Relaxed structures: amorphous Si53Al30La12Ti5 oxide

A learned potential made each cell by melting and quenching, and DFT then relaxed it at 0 K.

A cell of the glass, with its volume free (Al10La4O63Si19Ti2), relaxed in r2SCAN+rVV10:
98
Lattice="11.0603 0 0 0 11.0603 0 0 0 11.0603" pbc="T T T"
O 1.325 5.197 0.07
O 9.77 4.725 0.203
O 10.514 7.172 0.169
O 4.105 8.016 0.169
Si 8.939 7.594 0.252
Al 9.851 10.386 0.349
O 4.401 10.583 0.762
La 6.761 10.415 1.181
O 3.505 4.011 1.336
La 2.3 0.474 1.354
O 6.661 1.487 1.636
O 8.379 7.535 1.778
Si 3.843 7.855 1.778
O 8.198 3.742 2.024
Ti 9.93 4.255 2.103
O 9.538 10.273 2.055
O 2.648 8.918 2.15
O 3.352 6.418 2.315
O 5.213 8.321 2.524
Si 7.11 2.652 2.622
Si 2.928 4.864 2.555
O 1.356 4.518 2.816
O 9.973 5.807 2.983
O 2.185 1.699 3.058
O 10.482 2.857 3.167
O 5.885 3.515 3.226
Si 8.97 7.075 3.207
Si 10.138 9.897 3.511
Al 1.178 2.965 3.615
O 0.686 10.042 3.585
Al 2.011 8.909 3.765
O 6.491 10.311 3.763
O 7.81 1.942 3.924
O 9.652 8.369 3.893
O 3.544 4.329 4.009
O 7.745 6.43 4.008
Al 5.392 8.972 4.135
Al 7.653 0.28 4.492
Si 5.04 3.993 4.492
O 9.386 10.97 4.481
O 1.53 7.496 4.591
O 3.656 9.304 4.68
O 5.677 5.292 5.181
O 0.951 2.69 5.35
Si 6.749 6.49 5.268
O 6.067 7.92 5.337
La 9.757 2.267 5.424
O 4.959 2.808 5.671
O 7.585 0.724 6.211
Si 1.362 7.295 6.175
Si 3.337 9.551 6.317
O 2.558 10.94 6.362
O 7.721 6.096 6.538
O 7.742 3.381 6.552
O 10.928 7.792 6.624
La 2.653 2.023 6.665
O 10.002 4.467 6.688
O 1.542 5.774 6.654
O 2.484 8.302 6.871
O 9.505 10.017 6.951
Ti 6.127 2.548 7.134
Si 8.459 4.744 7.102
O 4.777 9.677 7.053
Si 8.347 10.996 7.437
Al 0.429 4.902 7.627
Si 10.081 8.648 7.703
O 5.325 1.022 7.948
O 1.16 3.365 8.174
O 5.592 3.802 8.18
O 8.788 7.878 8.223
O 7.183 10.203 8.185
Si 5.594 10.475 8.186
O 8.985 1.181 8.277
O 1.275 0.871 8.626
O 8.265 5.051 8.656
O 5.857 6.422 8.659
Al 7.578 6.764 8.703
O 0.004 9.21 8.837
O 10.906 5.733 9.015
Si 0.982 2.277 9.391
Si 5.314 5.053 9.366
Al 1.097 10.353 9.455
O 3.744 4.859 9.616
O 5.315 9.812 9.637
Si 9.045 1.764 9.841
O 2.703 9.908 9.884
O 10.564 2.322 10.016
O 8.008 2.91 10.05
Al 7.989 4.617 10.439
O 2.096 2.529 10.542
O 8.002 6.588 10.475
O 6.236 4.695 10.625
Si 10.99 5.727 10.6
Si 4.051 9.529 10.615
O 8.754 0.564 10.863
Al 2.74 4.196 10.859
O 8.734 9.122 10.879
O 0.438 10.759 11.058

A cell of the glass, with its volume free (Al11La5O64Si19Ti), relaxed in r2SCAN+rVV10:
100
Lattice="11.2323 0 0 0 11.2323 0 0 0 11.2323" pbc="T T T"
O 4.834 10.262 0.076
O 2.266 0.589 0.168
La 7.186 2.355 0.21
O 5.986 4.547 0.24
Si 1.979 2.206 0.254
O 8.428 5.998 0.53
O 3.323 7.074 0.543
O 7.594 10.009 0.583
Al 0.862 10.4 0.616
O 3.293 3.08 0.828
Si 9.58 4.892 0.839
O 5.99 7.417 0.76
La 9.295 8.628 0.799
O 0.73 2.335 1.268
O 0.319 8.84 1.367
O 8.987 3.499 1.472
Si 4.586 7.38 1.519
O 10.405 5.633 2.028
O 4.044 8.681 2.304
O 0.878 11.098 2.306
O 7.719 1.429 2.466
O 5.263 2.231 2.589
O 4.694 6.206 2.627
O 5.782 10.909 2.615
Si 0.804 1.467 2.68
Al 3.605 2.79 2.704
Al 9.08 2.459 2.949
O 9.243 7.894 3.126
Si 6.264 1.077 3.171
La 1.724 8.97 3.21
O 2.255 1.842 3.273
Si 10.09 6.544 3.32
O 10.637 1.829 3.391
Al 4.948 9.674 3.435
O 3.452 4.199 3.663
O 0.369 6.739 3.857
Si 4.013 5.636 3.963
O 8.351 3.307 4.26
O 3.479 10.127 4.269
O 6.05 8.718 4.373
O 9.174 5.817 4.474
O 2.802 6.628 4.467
O 6.325 0.943 4.806
O 5.175 5.709 5.116
Si 1.337 6.639 5.186
Si 8.694 4.456 5.261
La 7.521 7.696 5.281
O 5.454 3.153 5.646
O 1.152 8.174 5.649
Al 3.26 10.545 5.923
Si 5.475 1.573 6.049
O 0.943 5.335 6.035
O 3.982 0.912 6.137
O 7.393 5.03 6.074
Si 5.796 4.62 6.163
O 9.85 4.107 6.292
O 1.563 10.853 6.263
Al 0.687 9.452 6.8
O 3.596 9.144 6.897
O 10.16 9.387 6.893
Si 11.052 4.803 7.112
O 6.128 1.384 7.497
O 2.98 3.722 7.453
O 3.235 6.428 7.464
O 5.582 7.666 7.554
La 1.982 1.701 7.698
O 5.325 4.865 7.669
O 7.946 8.474 7.692
Si 3.949 7.873 7.767
O 10.611 6.156 7.876
O 0.201 3.637 8.137
Si 3.728 4.96 8.107
Si 9.26 9.341 8.222
O 1.085 8.599 8.281
O 0.294 0.476 8.673
Si 6.716 7.922 8.689
O 9.033 10.793 8.893
O 3.758 0.4 9.039
Al 5.355 1.175 9.028
Ti 0.094 7.386 9.026
O 3.678 8.099 9.366
O 7.045 6.621 9.525
O 9.819 8.394 9.484
Si 10.251 0.418 9.634
O 6.414 9.207 9.567
O 3.68 5.018 9.72
Al 11.002 3.242 9.807
O 9.761 1.951 10.008
O 6.593 0.488 10.123
O 5.191 2.57 10.055
O 1.472 2.748 10.079
O 1.268 6.959 10.32
Al 3.401 10.756 10.511
Si 2.605 7.853 10.562
Al 4.455 3.939 10.815
O 10.431 4.582 10.751
Si 6.368 10.239 10.819
O 2.208 9.446 10.906
O 10.615 10.83 11.012
Al 6.775 6.09 11.165

A cell of the glass, with its volume free (Al12La4O66Si19Ti2), relaxed in r2SCAN+rVV10:
103
Lattice="11.139 0 0 0 11.139 0 0 0 11.139" pbc="T T T"
O 9.918 2.087 0.006
O 2.666 3.859 0.042
O 5.519 0.041 0.109
O 6.296 6.215 0.461
O 10.855 5.633 0.639
O 7.516 8.518 0.627
O 3.033 0.628 0.775
O 2.445 9.097 0.752
O 6.912 1.931 0.99
O 3.383 6.213 1.036
Al 0.454 9.011 1.098
Al 8.405 10.021 1.211
Si 6.436 7.595 1.43
Si 10.493 2.176 1.533
O 5.053 8.329 1.519
Si 6.11 0.605 1.567
O 0.941 2.19 1.589
Al 2.194 3.324 1.635
La 7.598 3.995 1.668
Al 3.377 7.878 1.654
O 9.97 9.624 1.721
Si 2.557 10.526 1.655
O 0.949 10.615 1.886
O 10.038 3.712 2.146
Si 10.987 5.114 2.135
O 7.175 10.723 2.18
O 0.84 7.886 2.381
O 9.813 1.055 2.464
O 1.432 4.765 2.5
O 4.929 1.002 2.617
O 3.66 3.37 2.628
O 7.209 7.139 2.767
O 3.254 10.028 3.008
O 10.24 6.177 3.138
Al 10.749 10.794 3.064
O 5.275 5.492 3.187
O 6.303 2.968 3.34
Ti 3.389 5.483 3.336
Si 4.781 2.425 3.385
O 3.258 7.366 3.391
Si 11.034 7.543 3.624
Si 6.658 6.051 3.854
O 7.758 4.888 3.969
O 10.272 8.945 4.138
Al 3.584 8.92 4.31
O 0.394 0.26 4.522
O 5.253 8.912 4.699
O 3.179 4.96 4.947
O 0.695 7.001 4.921
O 4.466 2.491 4.987
O 1.614 2.663 5.077
O 6.392 6.597 5.337
O 7.758 8.84 5.508
Si 0.752 1.41 5.59
La 6.835 3.38 5.602
Si 6.311 8.22 5.654
Al 9.412 9.132 5.699
Al 3.059 3.35 5.765
O 2.669 9.076 5.768
O 10.45 1.904 6.24
O 7.805 1.536 6.294
Si 0.238 6.856 6.461
O 10.933 5.328 6.746
O 9.54 10.592 6.699
O 10.239 7.996 6.775
O 1.668 0.909 6.877
Si 9.222 1.054 6.863
O 5.767 8.143 7.177
Si 2.273 8.675 7.244
O 3.501 3.561 7.418
O 1.518 7.255 7.372
O 8.672 4.475 7.761
O 1.275 9.78 7.955
O 6.242 3.625 8.13
Si 10.271 4.838 8.152
Si 1.708 0.217 8.323
O 3.486 8.677 8.305
Si 5.049 8.81 8.408
O 9.172 1.307 8.511
O 10.927 3.538 8.81
Al 4.523 3.555 8.752
Si 7.458 4.502 8.829
O 8.068 8.581 8.932
La 10.174 9.496 8.914
O 5.799 10.178 8.859
O 6.84 5.98 9
O 3.095 0.258 9.088
O 10.265 6.137 9.109
O 0.453 0.628 9.277
Al 10.523 2.012 9.502
La 7.093 1.55 9.82
O 5.398 7.903 9.804
O 4.765 2.242 9.869
O 4.43 5.262 9.855
O 1.87 6.179 10.013
Ti 7.063 9.358 10.04
Si 5.712 6.322 10.076
O 7.729 3.832 10.262
Al 0.208 6.544 10.403
Al 4 0.765 10.48
O 8.323 10.608 10.62
O 0.009 8.302 10.682
Si 2.955 5.39 10.841

A cell of the glass, with its volume free (Al10La4O63Si19Ti2), relaxed in r2SCAN+rVV10:
98
Lattice="11.0913 0 0 0 11.0913 0 0 0 11.0913" pbc="T T T"
O 6.438 6.741 0.288
O 10.545 8.93 0.509
Al 7.643 5.607 0.697
O 0.645 2.989 0.778
O 6.817 4.12 0.818
O 9.297 5.776 0.76
O 4.094 0.185 0.985
La 0.305 5.714 0.984
O 5.12 2.566 1.382
La 4.302 7.628 1.691
O 6.041 9.119 1.835
Si 10.101 9.265 2.006
Si 4.789 1.119 2.068
O 8.618 9.818 2.161
Si 1.119 3.006 2.323
O 2.51 6.063 2.295
O 2.704 3.417 2.401
O 6.33 0.68 2.477
Al 6.107 3.657 2.488
O 4.898 5.055 2.469
O 0.022 10.383 2.588
O 10.233 7.753 2.674
Si 3.348 4.823 2.949
Ti 6.94 10.082 2.851
O 7.714 3.132 3.001
O 0.334 4.273 2.985
O 3.511 9.171 3.11
O 0.926 1.672 3.239
O 3.991 1.039 3.461
Si 10.963 0.513 3.637
O 9.477 1.181 3.588
O 7.817 7.29 3.834
Si 8.421 2.296 4.127
Si 9.437 7.491 4.097
O 5.464 3.059 4.183
O 5.213 7.717 4.231
Si 4.425 9.184 4.406
O 5.728 10.228 4.492
O 3.345 4.782 4.614
Ti 5.337 1.232 4.717
O 9.492 8.981 4.742
Si 6.55 7.011 4.847
O 10.159 6.367 4.93
O 6.272 5.473 4.979
O 7.406 1.341 5.134
O 9.193 3.307 5.143
O 0.102 10.967 5.129
Al 4.99 4.367 5.294
La 0.671 4.837 5.315
O 3.564 9.286 5.762
Si 10.256 9.851 5.87
O 4.603 1.389 6.242
O 6.808 7.761 6.266
Al 8.012 0.729 6.691
O 9.089 10.533 6.698
Si 9.109 3.62 6.755
O 11.046 8.808 6.837
O 5.108 4.046 7.023
O 10.606 3.992 7.1
O 7.899 4.518 7.254
Si 3.431 9.826 7.274
O 8.776 2.127 7.412
O 2.404 11.081 7.393
O 2.072 4.339 7.461
O 0.418 6.316 7.473
O 8.962 7.259 7.624
Si 7.389 7.551 7.749
O 4.975 10.15 7.734
Si 10.534 7.578 7.764
La 3.464 2.561 7.949
O 2.851 8.544 8.137
Al 6.402 4.433 8.187
O 7.205 0.461 8.292
Si 1.17 5.213 8.475
O 6.543 6.345 8.508
O 7.105 8.886 8.634
Si 6.251 10.256 8.712
Al 1.642 0.237 8.986
Al 8.251 1.964 9.113
O 1.398 1.938 9.211
O 2.2 6.198 9.319
O 10.755 7.843 9.34
O 6.934 3.072 9.368
Si 2.778 7.692 9.499
O 0.333 10.38 9.531
O 0.374 4.514 9.712
O 5.109 4.659 9.739
O 3.097 10.835 9.802
O 4.634 1.904 10.031
O 9.646 2.106 10.048
Al 5.512 6.359 9.975
Al 0.151 2.764 10.159
O 4.23 7.521 10.184
O 5.734 10.583 10.201
Si 0.32 8.989 10.271
Si 4.368 0.352 10.502
Al 5.702 3.251 10.749
O 1.815 8.374 10.654

A cell of the glass, with its volume free (Al11La5O66Si19Ti2), relaxed in r2SCAN+rVV10:
103
Lattice="11.1267 0 0 0 11.1267 0 0 0 11.1267" pbc="T T T"
Si 2.746 4.056 0.08
Si 1.415 1.399 0.189
O 9.219 7.981 0.282
Si 8.475 3.55 0.579
O 4.342 4.186 0.601
Si 8.077 9.052 0.591
O 2.336 2.639 0.746
Al 5.512 2.585 0.65
O 1.77 5.18 0.691
O 4.294 7.656 0.677
O 8.855 2.082 1.102
Al 2.701 8.262 1.175
O 6.751 8.324 1.259
O 0.59 0.831 1.457
O 6.253 1.26 1.646
O 8.489 10.241 1.596
Al 7.982 0.723 1.687
O 8.4 4.75 1.672
Si 5.492 7.554 1.853
O 10.752 5.855 1.968
O 5.705 5.944 2.105
Si 4.677 4.707 2.179
O 2.36 9.628 2.235
Al 1.394 5.537 2.371
O 5.41 3.242 2.47
O 1.994 7.239 2.581
Si 9.281 5.713 2.667
O 3.311 5.034 2.925
Si 0.374 1.218 3.01
O 10.981 2.774 3.124
O 8.56 7.07 3.056
O 4.81 8.235 3.135
Si 6.055 1.76 3.306
Si 1.702 8.717 3.374
O 7.671 0.999 3.464
O 10.248 0.368 3.594
O 0.136 8.707 3.743
O 4.793 0.821 3.798
O 1.74 1.061 3.836
O 1.019 4.883 4.019
O 9.52 4.835 4.057
Si 10.866 3.908 4.255
Si 8.855 0.233 4.412
Al 8.355 8.163 4.382
O 8.339 9.87 4.486
Al 3.262 1.344 4.572
O 6.367 2.658 4.653
O 2.47 8.626 4.811
O 6.758 7.889 5.029
La 4.813 9.438 4.987
O 6.096 5.277 5.066
La 2.831 6.185 5.113
O 3.45 2.99 5.183
Ti 0.03 8.293 5.542
O 9.493 7.573 5.601
Si 6.485 3.832 5.693
O 8.913 1.005 5.805
O 10.636 3.377 5.778
Si 6.158 6.7 5.931
O 3.395 0.251 5.997
O 0.777 6.774 6.183
O 4.651 7.246 6.157
O 10.947 9.865 6.4
Al 9.303 2.482 6.527
O 7.907 3.672 6.464
Si 3.722 3.394 6.708
O 5.368 3.602 6.918
La 9.738 5.636 6.925
O 2.869 4.74 7.044
O 7.109 6.349 7.176
Si 2.928 0.696 7.499
O 1.335 0.652 7.716
O 3.352 2.25 7.746
O 7.767 9.001 7.899
Ti 0.101 10.463 8.045
O 9.294 2.509 8.269
O 7.115 0.43 8.434
O 0.181 4.357 8.512
Al 1.825 4.947 8.485
Al 7.535 7.397 8.576
O 3.846 11.051 8.571
La 6.832 2.493 8.74
O 1.068 9.131 8.731
O 9.115 6.602 8.834
Si 8.031 10.272 8.842
O 9.618 10.714 8.828
O 1.406 6.575 8.927
O 3.565 8.126 9.117
Al 10.514 3.059 9.402
Si 2.016 7.999 9.4
O 2.817 4.145 9.638
O 6.273 7.426 9.721
Si 4.043 0.195 10.183
O 0.419 1.916 10.174
Al 4.929 8.357 10.179
O 4.882 1.614 10.426
O 7.64 9.886 10.376
O 9.55 4.012 10.577
La 10.58 6.439 10.662
O 4.774 10.024 10.744
O 2.516 0.331 10.769
O 6.959 3.359 11.024
O 1.614 8.047 10.989

A cell of the glass, with its volume free (Al10La4O63Si19Ti2), relaxed in r2SCAN+rVV10:
98
Lattice="10.8003 0 0 0 10.8003 0 0 0 10.8003" pbc="T T T"
O 5.584 7.347 0.169
O 1.963 3.79 0.325
Al 9.856 7.41 0.561
La 9.293 10.545 0.573
O 8.428 3.77 0.698
Al 2.358 10.272 0.717
Al 7.841 5.452 0.836
O 2.626 1.183 0.867
O 3.854 5.667 0.937
Si 9.665 2.782 1.092
O 9.839 5.837 1.396
Si 2.842 4.512 1.468
O 0.769 9.96 1.538
O 8.98 8.398 1.838
O 8.775 1.658 1.897
O 3.441 9.427 1.922
O 3.758 3.375 2.091
O 10.586 3.527 2.195
Si 0.118 5.098 2.377
O 1.724 5.33 2.359
O 7.4 6.218 2.445
La 4.745 7.182 2.619
O 6.381 2.637 2.948
Si 7.951 7.741 2.926
Si 7.697 1.723 3.139
Al 4.632 2.37 3.16
Si 0.601 9.889 3.172
O 7.321 0.153 3.326
O 6.587 8.519 3.278
O 4.561 0.569 3.419
Si 3.463 10.162 3.373
O 0.544 8.289 3.602
O 10.152 10.733 3.653
O 1.972 10.514 3.837
O 10.489 5.668 3.856
O 4.724 5.517 4.159
O 8.659 2.341 4.272
O 8.856 7.564 4.288
Si 10.45 7.224 4.421
O 4.152 9.146 4.462
O 3.874 2.934 4.64
Ti 6.082 10.393 4.558
Al 9.963 1.228 4.881
La 8 4.689 4.899
O 0.605 2.129 5.053
Si 4.519 4.313 5.208
O 6.247 0.956 5.602
O 5.977 3.853 5.767
O 0.133 7.103 5.93
O 6.028 9.008 6.049
O 9.257 0.451 6.251
O 7.483 6.374 6.279
Al 4.243 8.727 6.257
O 3.561 4.582 6.496
La 2.07 2.328 6.553
O 3.714 7.147 6.618
O 8.085 3.009 6.697
O 9.914 4.818 6.713
Al 6.336 2.406 6.76
Ti 7.318 7.955 6.965
Si 0.104 6.052 7.167
O 4.462 1.946 7.313
O 8.831 8.915 7.284
O 3.385 9.807 7.268
O 1.617 5.615 7.549
Si 3.25 5.872 7.467
Si 9.287 3.554 7.639
Si 8.869 10.525 7.592
O 1.164 0.263 7.743
O 10.577 2.622 7.793
O 7.298 0.067 8.061
O 1.266 8.45 8.231
Si 2.117 9.863 8.267
O 10.227 6.698 8.464
O 6.273 2.777 8.614
O 6.561 7.694 8.603
O 9.664 0.213 8.938
Al 0.22 1.384 8.942
Si 4.84 1.987 8.872
O 4.008 5.731 8.872
O 8.67 3.97 9.037
O 1.839 2.044 9.232
Si 0.276 7.809 9.324
O 5.15 0.487 9.482
Si 6.732 0.196 9.581
O 2.44 9.945 9.852
O 4.096 2.801 10.042
Al 7.365 3.277 9.982
O 9.916 8.725 10.07
Si 6.868 7.922 10.155
Al 4.93 5.743 10.331
O 7.449 1.396 10.418
O 7.082 9.565 10.406
Si 2.59 2.382 10.592
O 6.417 4.777 10.636
O 8.124 6.967 10.677
O 0.744 7.125 10.715
O 10.394 1.912 10.751
